Relaxed structures: amorphous Ta72La16Al12 oxide

A learned potential made each cell by melting and quenching, and DFT then relaxed it at 0 K.

A cell of the glass, with its volume free (Al4La5O71Ta23), relaxed in r2SCAN+rVV10:
103
Lattice="11.483 0 0 0 11.483 0 0 0 11.483" pbc="T T T"
O 10.528 10.086 0.056
O 0.972 0.27 0.249
O 3.714 8.762 0.335
O 5.539 4.604 0.409
O 10.762 5.27 0.466
O 8.359 0.22 0.648
O 7.555 9.014 0.587
Ta 5.597 8.889 0.763
La 3.272 11.098 0.828
O 1.631 3.681 0.917
O 5.622 7.135 1.45
O 8.041 4.296 1.451
O 4.354 2.425 1.608
O 1.392 6.656 1.641
O 1.347 9.127 1.595
Ta 0.007 10.834 1.754
Ta 0.544 4.755 1.893
Ta 6.547 5.495 1.878
La 8.637 2.027 2.134
O 5.118 10.012 2.21
O 10.688 3.443 2.455
O 1.553 0.029 2.651
O 10.417 0.492 2.72
O 10.676 9.337 2.768
O 7.733 6.502 2.891
O 10.614 6.534 2.873
Ta 0.403 7.917 2.908
O 6.474 1.433 3.166
O 5.669 4.392 3.159
Ta 5.113 2.566 3.55
O 3.577 1.334 3.743
O 0.922 4.648 3.784
Al 9.152 6.301 3.839
O 9.362 4.698 4.433
Ta 1.956 0.685 4.477
Ta 10.877 3.631 4.498
La 5.308 10.655 4.491
O 8.702 10.852 4.518
O 9.461 2.151 4.561
O 1.1 8.085 4.611
O 0.508 1.928 4.67
O 2.802 10.371 4.672
O 6.387 8.706 4.782
Ta 10.04 0.378 5.022
O 0.294 10.864 5.105
O 9.028 7.384 5.184
O 5.245 2.434 5.407
Al 1.452 9.542 5.496
O 6.541 6.022 5.77
Ta 7.393 7.776 5.954
O 6.636 0.265 6.226
O 2.526 0.998 6.301
O 11.162 4.286 6.348
O 9.47 0.525 6.925
O 4.384 9.924 6.855
Al 5.92 1.799 6.967
O 8.218 9.245 6.994
O 1.802 9.809 7.172
O 4.174 5.073 7.314
O 6.625 3.416 7.379
Ta 6.08 5.165 7.39
Ta 7.85 10.977 7.519
Ta 2.97 11.215 7.632
O 6.219 7.827 7.693
O 4.555 1.097 7.977
Ta 11.303 4.935 8.09
O 7.773 6.001 8.13
O 10.746 6.723 8.093
Ta 4.821 8.93 8.444
O 7.014 1.209 8.47
O 1.645 5.251 8.507
O 3.56 7.538 8.502
O 6.299 10.369 8.646
O 11.456 3.154 8.814
O 10.966 9.575 8.828
O 1.687 0.371 8.933
La 9.23 2.133 9.043
Ta 3.473 5.639 9.073
O 5.539 5.72 9.287
Al 10.553 7.942 9.305
O 3.919 10.483 9.314
O 9.627 4.685 9.421
O 8.617 10.994 9.398
Ta 7.231 7.049 9.602
Ta 5.487 0.46 9.687
O 8.819 8.141 9.792
O 10.853 0.903 9.947
Ta 0.366 10.788 9.899
O 3.516 3.88 10.054
O 5.804 8.261 10.188
La 1.42 2.419 10.345
O 6.185 2.101 10.649
O 0.227 7.518 10.605
O 1.753 9.606 10.566
O 3.785 1.281 10.659
O 2.863 6.448 10.742
O 7.694 6.014 11.127
Ta 8.647 10.241 11.138
O 5.652 10.802 11.213
O 9.243 2.806 11.288
Ta 9.164 4.668 11.283
Ta 4.72 3.039 11.358
Ta 1.861 7.876 11.463

A cell of the glass, with its volume free (Al4La5O71Ta23), relaxed in r2SCAN+rVV10:
103
Lattice="11.3017 0 0 0 11.3017 0 0 0 11.3017" pbc="T T T"
La 1.191 2.449 0.073
La 11.169 6.332 0.28
O 3.902 3.742 0.362
O 5.845 0.921 0.539
O 3.202 1.162 0.544
O 5.009 5.973 0.794
O 4.28 9.805 0.75
O 0.184 0.603 0.906
O 8.581 10.787 1.066
O 9.251 1.995 1.222
O 1.641 5.047 1.197
Ta 5.179 7.985 1.243
O 6.555 9.567 1.369
O 3.271 7.395 1.561
Ta 8.442 8.902 1.57
Ta 3.394 5.237 1.719
O 6.964 7.307 1.842
O 8.39 4.811 1.947
Ta 10.033 0.323 1.982
O 9.53 7.233 2.132
O 10.287 9.598 2.267
O 2.055 2.371 2.388
La 3.565 0.295 2.578
Ta 8.723 3.132 2.627
O 6.896 2.521 2.944
O 10.768 3.233 2.922
O 4.215 3.988 2.901
Al 7.851 6.178 2.935
O 0.901 7.403 2.932
Al 10.645 8.133 3.193
O 2.19 9.831 3.177
O 4.817 8.538 3.252
Ta 2.624 8.045 3.363
O 0.065 0.515 3.632
O 8.905 1.012 3.593
O 3.337 6.073 3.6
O 7.958 8.981 3.578
O 5.686 11.172 3.587
Ta 0.833 2.267 3.729
O 6.351 5.558 3.893
Ta 7.091 1.077 4.205
O 8.835 3.672 4.541
Ta 4.721 4.971 4.503
O 8.833 6.389 4.453
Ta 6.262 9.341 4.465
O 2.501 1.023 4.727
O 10.501 8.7 4.844
O 1.352 3.202 5.284
O 2.54 8.288 5.294
O 4.295 3.303 5.39
O 7.295 10.706 5.414
La 0.868 10.439 5.475
O 6.98 7.979 5.643
O 6.714 1.908 5.757
Ta 8.886 8.145 5.817
Ta 9.032 4.963 5.873
O 4.927 9.414 5.909
O 4.155 6.108 6.009
Ta 2.879 2.312 6.17
O 10.61 0.353 6.697
O 9.596 6.72 6.76
O 10.352 4.114 6.926
O 7.49 4.751 6.851
Ta 3.761 8.252 6.865
O 4.187 1.105 7.139
O 8.969 9.399 7.214
O 1.735 0.914 7.285
La 6.531 0.336 7.483
O 2.512 3.811 7.458
O 2.313 7.016 7.667
O 5.198 4.292 7.824
Ta 3.608 5.282 7.838
O 0.62 9.496 7.835
O 3.323 9.737 7.964
O 4.851 7.286 8.068
Ta 11.197 0.331 8.43
O 7.349 2.216 8.415
O 7.488 7.911 8.548
Ta 3.062 0.291 8.612
Ta 6.983 3.999 8.607
Ta 0.758 7.756 8.688
O 0.273 5.761 8.837
Ta 10.594 4.129 8.874
O 11.11 2.217 8.992
O 8.8 4.469 9.207
Ta 8.774 9.084 9.203
Al 6.103 7.283 9.286
O 10.229 7.858 9.26
O 9.817 10.793 9.351
O 3.211 2.116 9.462
O 1.499 0.069 9.647
O 4.795 0.169 9.655
O 3.638 5.435 9.687
O 7.184 10.334 9.691
O 6.406 5.652 9.779
O 5.877 3.334 10.239
O 1.334 7.839 10.392
O 5.584 8.272 10.65
Al 5.043 4.894 10.661
Ta 4.524 2.017 10.848
O 10.979 4.191 10.795
O 8.653 8.403 11.082
Ta 5.868 10.486 11.092

A cell of the glass, with its volume free (Al3La5O67Ta22), relaxed in r2SCAN+rVV10:
97
Lattice="10.9889 0 0 0 10.9889 0 0 0 10.9889" pbc="T T T"
O 4.944 6.694 0.223
O 7.111 9.484 0.291
O 9.227 2.161 0.386
Ta 8.958 6.345 0.497
O 6.79 2.47 0.839
O 10.719 5.771 0.782
O 1.001 8.329 0.789
O 0.91 0.294 0.94
O 3.97 2.844 0.858
Ta 10.621 9.629 1.062
Al 2.34 3.345 1.191
La 5.937 4.825 1.24
Ta 5.073 1.36 1.381
O 9.43 8.188 1.366
Ta 1.34 6.597 1.48
O 7.525 6.517 1.752
Ta 8.228 1.466 1.864
O 9.202 10.835 1.901
O 3.669 0.309 2.249
O 2.095 4.769 2.202
O 6.598 0.445 2.308
O 1.599 2.35 2.496
La 7.39 8.986 2.462
O 2.721 7.457 2.579
Ta 1.848 0.465 2.658
O 5.356 2.811 2.943
O 0.617 9.909 2.991
O 0.266 6.513 3.084
O 8.611 2.556 3.302
O 5.296 8.322 3.338
O 4.713 5.331 3.48
Al 1.61 3.962 3.792
Ta 4.077 7.083 3.767
O 9.442 9.038 4.095
O 10.921 3.679 4.272
O 1.797 0.347 4.555
O 10.144 0.702 4.577
O 2.956 3.113 4.612
Ta 4.846 3.541 4.562
O 1.973 5.516 4.895
Ta 0.158 6.478 4.942
O 9.192 6.48 4.946
Ta 9.582 2.444 5.049
O 6.65 4.277 5.048
Ta 0.098 10.092 5.036
O 0.733 8.186 5.339
O 7.034 9.656 5.407
O 5.141 1.838 5.464
O 6.813 7.13 5.469
O 3.722 7.329 5.613
Ta 8.442 8.495 5.584
O 7.961 1.627 5.916
Ta 7.682 5.51 5.995
O 9.049 4.031 6.266
O 4.318 4.64 6.346
Al 3.026 5.855 6.373
La 2.514 1.529 6.634
O 10.884 2.286 6.561
O 0.084 5.504 6.59
O 9.654 9.62 6.574
O 0.905 10.607 6.699
Ta 6.353 1.576 6.931
La 5.341 8.705 6.851
O 3.337 9.901 7.023
O 8.729 7.355 7.259
Ta 10.571 3.962 7.569
O 6.959 5.319 7.659
O 5.903 10.976 7.749
O 4.663 2.558 7.814
O 1.498 3.42 8.016
O 2.333 6.154 7.961
O 7.045 2.95 8.055
O 4.929 6.517 8.109
Ta 5.299 4.334 8.24
Ta 1.926 9.677 8.23
O 0.368 8.512 8.308
Ta 9.479 8.576 8.537
O 7.946 9.663 8.646
O 1.907 0.409 8.94
O 9.48 3.02 8.918
O 10.942 5.163 9.095
O 5.3 8.757 9.3
O 3.826 4.736 9.426
Ta 1.789 4.877 9.353
O 2.806 8.553 9.498
Ta 4.027 7.076 9.676
O 7.465 1.034 9.771
Ta 6.453 10.243 9.777
O 8.987 7.317 9.877
La 0.107 1.461 10.012
Ta 7.788 2.883 9.958
O 6.134 4.002 9.976
O 10.224 10.004 10.237
O 1.478 3.386 10.686
O 5.131 0.394 10.791
O 2.295 6.186 10.763
O 8.266 4.655 10.984

A cell of the glass, with its volume free (Al4La5O71Ta23), relaxed in r2SCAN+rVV10:
103
Lattice="11.0058 0 0 0 11.0058 0 0 0 11.0058" pbc="T T T"
O 5.702 9.128 0.141
Ta 6.099 7.232 0.165
O 2.806 9.416 0.289
Al 4.42 1.802 0.397
O 7.68 6.082 0.546
Ta 7.577 1.335 0.576
O 8.441 8.996 0.557
Ta 1.639 10.731 0.769
O 8.954 2.638 0.954
Ta 10.4 3.957 0.97
O 4.73 6.047 0.964
La 2.464 7.035 1.018
O 2.725 1.47 1.058
O 11.004 9.812 1.146
O 5.765 0.985 1.318
O 4.74 3.444 1.367
O 0.645 5.344 1.633
O 8.453 0.254 1.967
O 6.529 7.61 2.085
Ta 9.309 9.505 2.063
O 9.482 7.473 2.32
O 0.231 2.652 2.371
O 9.367 4.819 2.465
O 3.628 8.402 2.594
O 1.578 0.101 2.759
Ta 2.041 2.17 2.818
O 6.624 4.857 2.888
Ta 7.783 6.291 2.94
O 1.157 7.501 2.923
O 2.749 3.896 2.973
Ta 10.784 6.271 3.148
Ta 4.718 4.448 3.162
O 6.971 2.185 3.251
O 5.784 10.077 3.259
O 3.897 1.521 3.419
Ta 5.641 0.925 3.472
Ta 5.2 8.287 3.463
La 9.199 2.065 3.619
O 4.182 6.166 3.635
O 8.247 9.209 3.725
O 10.241 10.673 3.867
O 6.701 7.07 4.401
O 9.059 6.234 4.467
O 1.568 1.69 4.628
O 4.891 3.653 4.774
Ta 0.983 10.821 4.779
O 0.426 5.93 4.879
O 2.05 9.382 4.902
La 2.466 7.172 5.065
O 4.725 8.265 5.297
O 10.395 8.502 5.274
O 8.2 0.67 5.371
O 5.503 0.844 5.43
Ta 8.879 9.737 5.406
O 9.978 2.588 5.769
O 6.826 9.642 5.906
Al 6.442 7.878 5.998
O 1.71 3.859 6.078
La 3.561 2.301 6.19
Ta 9.914 6.832 6.253
O 10.62 11.003 6.305
O 8.311 7.936 6.463
O 2.054 0.27 6.638
O 9.933 4.983 6.748
Al 9.236 1.295 6.824
Ta 6.573 0.304 6.966
Ta 0.155 3.614 6.961
O 0.623 7.269 7.05
O 5.842 6.784 7.243
O 7.592 2 7.514
O 8.487 10.675 7.503
O 3.006 6.837 7.631
O 4.733 4.205 7.706
O 5.264 1.598 7.842
O 10.569 1.84 8.046
Ta 0.906 0.42 8.103
O 2.14 2.102 8.344
Ta 4.575 6.083 8.344
O 5.861 10.062 8.347
O 7.728 4.403 8.363
O 9.419 6.795 8.487
Ta 1.56 8.085 8.483
O 0.255 9.58 8.451
Ta 6.222 3.138 8.572
O 0.881 4.463 8.583
O 2.962 9.402 8.59
La 8.783 9.206 9.284
O 7.212 7.423 9.546
Ta 2.127 3.543 9.618
Ta 8.29 5.749 9.551
O 4.565 7.493 9.742
Ta 4.551 9.714 9.707
O 5.817 5.16 9.801
O 1.119 0.391 10.082
O 4.091 2.991 10.056
O 3.106 5.2 10.055
O 1.152 7.381 10.075
O 8.11 0.306 10.225
O 4.304 0.411 10.251
O 6.629 2.57 10.309
O 9.718 4.838 10.47
O 0.936 3.223 10.978
Al 4.594 4.536 10.971

A cell of the glass, with its volume free (Al4La5O71Ta23), relaxed in r2SCAN+rVV10:
103
Lattice="11.1016 0 0 0 11.1016 0 0 0 11.1016" pbc="T T T"
O 1.195 2.066 0.018
O 10.396 9.057 0.025
O 3.852 10.352 0.153
O 3.732 1.873 0.429
Ta 4.916 3.454 0.445
La 3.158 6.61 0.353
O 6.002 9.638 0.429
O 5.424 5.311 0.528
O 9.32 1.434 0.763
Al 7.144 5.674 0.826
O 2.918 4.368 1.021
O 7.686 7.238 1.135
Ta 1.302 3.422 1.333
O 1.397 7.793 1.287
Ta 0.769 9.484 1.314
O 8.359 10.14 1.437
Al 7.234 8.805 1.454
O 10.691 4.158 1.592
O 8.056 4.326 1.6
O 4.213 7.969 1.882
Ta 4.472 9.9 1.961
O 5.295 3.229 2.313
O 2.394 10.202 2.307
Ta 9.196 0.475 2.381
O 5.057 0.493 2.569
O 10.692 10.116 2.704
O 6.229 8.989 2.884
O 7.545 1.09 3
O 1.452 2.786 3.041
Ta 9.098 4.007 3.162
O 10.002 2.126 3.315
O 5.9 5.967 3.318
Ta 4.66 2.111 3.674
O 8.899 5.858 3.72
Ta 5.172 7.571 3.773
O 4.061 9.533 4.022
O 3.104 1.171 4.084
O 3.341 7.005 4.138
O 0.429 6.67 4.16
O 9.004 10.79 4.34
O 7.833 3.452 4.353
Ta 2.531 10.534 4.511
O 0.646 0.402 4.59
O 10.584 4.226 4.711
Ta 0.301 2.406 4.802
O 4.148 3.651 4.807
Ta 7.281 0.537 4.927
O 1.226 8.983 4.871
Ta 10.56 9.883 4.997
O 5.851 1.787 5.051
Ta 9.974 6.262 5.226
O 6.433 10.106 5.244
Ta 1.916 6.928 5.295
O 9.616 8.185 5.292
La 6.338 4.909 5.448
O 5.808 7.367 5.549
O 2.227 5.154 5.647
O 1.864 2.53 5.862
O 10.263 2.012 6.246
O 2.761 10.604 6.328
Ta 3.187 3.722 6.531
O 8.445 5.945 6.451
O 7.936 0.737 6.671
O 10.263 10.557 6.659
O 0.256 6.35 6.791
O 2.751 7.821 6.904
O 4.356 5.362 7.046
La 7.198 8.765 6.978
O 4.733 2.704 7.237
Al 2.454 9.52 7.642
Ta 9.537 1.057 7.814
O 4.774 8.892 7.76
O 1.773 4.049 7.974
O 7.041 4.137 7.985
Ta 4.257 6.981 8.065
O 6.337 6.75 8.18
O 0.806 9.279 8.268
Ta 7.999 5.783 8.446
O 9.875 5.022 8.586
Ta 0.636 5.628 8.616
O 8.961 7.715 8.555
Ta 5.891 2.605 8.75
O 2.426 1.652 8.9
O 8.106 1.918 8.884
O 10.721 2.133 8.871
O 2.711 6.314 9.001
O 3.192 10.31 9.043
O 9.469 10.61 9.036
O 6.819 9.687 9.082
Al 1.197 2.847 9.244
O 5.455 0.785 9.295
Ta 10.409 8.802 9.277
O 4.572 3.66 9.598
Ta 5.006 9.656 9.633
O 0.285 7.11 9.666
O 4.599 7.779 9.941
O 0.717 4.348 10.193
O 7.875 5.383 10.287
Ta 2.675 0.666 10.458
La 7.602 0.277 10.57
La 9.399 3.53 10.616
O 6.532 2.696 10.828
O 1.232 10.653 10.987

A cell of the glass, with its volume free (Al4La5O71Ta23), relaxed in r2SCAN+rVV10:
103
Lattice="11.139 0 0 0 11.139 0 0 0 11.139" pbc="T T T"
O 6.684 3.116 0.004
O 5.129 0.526 0.081
O 2.826 6.638 0.189
O 10.372 3.952 0.38
O 7.013 5.816 0.404
O 10.798 0.155 0.533
O 2.705 0.453 0.498
O 7.658 10.94 0.555
O 10.856 8.075 0.713
Ta 3.572 4.66 0.89
Ta 1.543 8.04 0.931
O 0.807 2.171 1.041
O 4.052 2.887 1.221
Ta 9.2 0.287 1.523
Al 1.208 0.441 1.611
Ta 0.653 3.96 1.722
O 4.174 10.055 1.746
Ta 4.11 1.018 1.871
O 0.187 5.884 1.888
O 4.798 5.704 2.028
Ta 6.753 5.942 2.327
O 1.373 9.77 2.27
O 8.775 1.949 2.369
O 2.355 4.607 2.445
O 5.97 1.41 2.45
O 8.708 5.664 2.452
O 2.732 7.784 2.529
O 6.946 7.819 2.64
O 9.008 9.976 2.684
O 2.486 1.049 2.808
O 6.66 4.067 2.843
O 10.887 0.675 3.078
O 10.922 3.5 3.287
Ta 3.168 9.547 3.3
Ta 10.245 6.099 3.491
Al 8.057 8.779 3.558
Ta 6.97 2.442 3.684
O 9.478 7.763 3.779
La 3.608 6.141 4.036
O 4.397 11.131 4.029
O 0.724 7.159 4.237
Ta 9.938 1.928 4.273
O 8.082 0.89 4.408
La 10.962 9.692 4.389
O 6.313 6.07 4.463
O 8.616 3.279 4.646
O 3.985 8.399 4.602
O 2.115 10.359 4.787
O 5.828 2.434 5.187
O 10.303 5.411 5.225
O 8.213 9.454 5.206
O 2.779 2.275 5.276
O 1.99 5.03 5.37
Ta 3.502 0.375 5.659
O 10.102 0.432 5.651
O 11.058 2.757 5.772
Ta 0.628 6.634 6.102
Ta 8.202 0.024 6.207
Ta 1.64 3.389 6.188
Ta 6.331 6.104 6.344
O 4.472 6.489 6.274
Al 3.747 8.186 6.442
O 6.344 0.248 6.481
O 2.049 7.72 6.458
O 8.304 6.274 6.645
O 10.445 7.956 6.598
O 4.105 9.974 6.575
O 6.64 4.249 6.706
O 1.886 0.442 7.039
O 6.644 8.047 6.984
O 8.085 1.933 7.07
La 9.227 4.092 7.08
Ta 6.145 2.259 7.177
O 4.27 1.472 7.283
O 0.512 5.075 7.339
Ta 8.608 8.08 7.371
O 8.407 10.018 7.747
O 2.243 3.136 8.014
O 4.01 8.1 8.2
La 5.675 9.863 8.389
Ta 2.557 1.133 8.568
O 5.708 3.318 8.732
O 2.807 5.844 8.786
O 5.84 6.24 8.833
O 6.587 0.949 8.97
O 10.871 3.395 9.072
O 8.763 7.637 9.096
Ta 1.279 4.861 9.207
O 8.278 4.775 9.267
O 3.623 10.887 9.264
O 0.995 1.217 9.583
Ta 4.18 6.982 9.688
O 0.239 6.195 9.805
Ta 6.538 4.648 9.876
O 4.647 5.088 10.545
O 4.772 8.65 10.508
O 8.947 1.659 10.616
Ta 10.725 2.213 10.552
Ta 6.81 1.294 10.765
O 2.189 9.186 10.84
O 1.921 4.167 10.966
La 9.451 6.35 11.047
Al 3.71 10.184 10.974
